Relaxed point defects in Ti9Ni7O24 (R3)

Each is one defect in a periodic cell, named by the atoms that it adds and removes. Nearby atoms may have rearranged, and its site needn't be the most stable one. Unless it was free, the lattice is the bulk crystal's, which may come from another functional.

One O vacancy (Ni21O71Ti27, net moment 12 μB), relaxed in r2SCAN:
119
Lattice="0 8.7159 0 7.5482 4.358 0 -2.5161 -1.4527 -18.3423" pbc="T T T"
Ni 2.509 1.461 -18.147
Ni -0.006 5.812 -18.145
Ni 5.025 5.816 -18.135
O 0.715 1.377 -17.178
O 3.323 3.057 -17.151
O 0.964 4.309 -17.16
O -1.798 5.726 -17.163
O 3.239 5.738 -17.156
O 0.795 7.42 -17.189
O 3.479 8.675 -17.172
O -1.573 -0.047 -17.142
O -1.711 3.048 -17.136
Ti 0 2.905 -16.375
Ti 2.479 7.28 -16.418
Ti 5.018 11.586 -16.39
Ti -0.058 0.042 -15.793
Ti 2.495 4.382 -15.784
Ti 4.997 8.668 -15.758
O 1.747 5.955 -14.983
O 1.662 8.568 -14.955
O -0.603 1.557 -14.901
O 1.529 3.017 -14.911
O -0.85 4.193 -14.896
O 4.144 4.173 -14.857
O -1.03 7.35 -14.921
O 3.956 7.393 -14.919
O 4.336 10.266 -14.924
Ni 2.509 1.451 -14.016
Ni -0.018 5.832 -14.008
Ti -0.078 2.855 -13.536
Ti 5.003 3.006 -13.497
Ti 2.506 7.35 -13.512
Ni 3.897 5.492 -13.354
O 0.96 1.453 -12.585
O 3.294 2.736 -12.566
O 0.795 4.436 -12.609
O -1.561 5.848 -12.583
O 0.831 7.174 -12.59
O 3.321 8.788 -12.571
O -1.617 -0.006 -12.535
O -1.667 2.863 -12.508
Ti 2.54 4.385 -11.755
Ti 5.082 8.742 -11.671
Ti 0.021 0.034 -11.641
Ti 0 5.805 -11.171
Ti 5.047 5.833 -11.18
Ti 2.534 1.473 -11.121
O -0.764 1.296 -10.357
O 4.067 4.428 -10.4
O 1.738 5.662 -10.424
O 4.316 7.333 -10.367
O 1.599 8.754 -10.351
O 1.81 2.965 -10.334
O -0.942 4.422 -10.327
O -0.682 7.327 -10.331
O 4.231 10.031 -10.346
Ni 0.013 2.9 -9.364
Ni 2.54 7.246 -9.383
Ni 5.054 11.631 -9.378
Ni 2.536 4.355 -8.949
Ni 0.03 8.703 -8.902
Ni 5.05 8.714 -8.904
O 0.843 1.589 -7.968
O 3.502 2.843 -7.983
O 0.741 4.274 -7.983
O 5.768 4.274 -7.982
O 3.359 5.944 -7.988
O 0.993 7.188 -7.978
O 6.017 7.195 -7.977
O 3.251 8.629 -7.975
O 5.873 10.314 -7.973
Ti 0.018 5.798 -7.19
Ti 5.039 5.806 -7.192
Ti 2.538 10.17 -7.189
Ti 0.013 2.895 -6.552
Ti 2.524 7.264 -6.556
Ti 5.05 11.619 -6.555
O 1.703 2.759 -5.767
O -0.708 4.436 -5.771
O 4.324 4.438 -5.77
O 1.558 5.869 -5.767
O 6.591 5.87 -5.764
O 4.217 7.116 -5.772
O 1.808 8.793 -5.765
O 4.075 10.23 -5.768
O 6.735 11.477 -5.767
Ni 2.526 4.357 -4.809
Ni 0.01 8.715 -4.806
Ni 5.041 8.714 -4.811
Ni 0.007 5.81 -4.368
Ni 5.039 5.81 -4.368
Ni 2.523 10.168 -4.366
O 0.725 1.373 -3.404
O 3.346 3.05 -3.405
O 0.974 4.296 -3.405
O 6.006 4.297 -3.407
O 3.239 5.731 -3.405
O 0.83 7.407 -3.405
O 5.863 7.408 -3.405
O 3.49 8.653 -3.408
O 5.757 10.088 -3.408
Ti 0.004 2.907 -2.617
Ti 2.518 7.266 -2.621
Ti 5.035 11.622 -2.621
Ti -0.002 0.004 -1.986
Ti 2.516 4.362 -1.985
Ti 5.034 8.718 -1.989
O 1.543 2.974 -1.191
O 4.205 4.22 -1.197
O 1.795 5.892 -1.191
O 6.829 5.895 -1.192
O 4.062 7.33 -1.194
O 1.687 8.574 -1.196
O 6.719 8.575 -1.192
O 4.313 10.253 -1.201
O 6.579 11.689 -1.195
Ni 2.511 1.458 -0.254
Ni -0.005 5.814 -0.242
Ni 5.029 5.815 -0.246
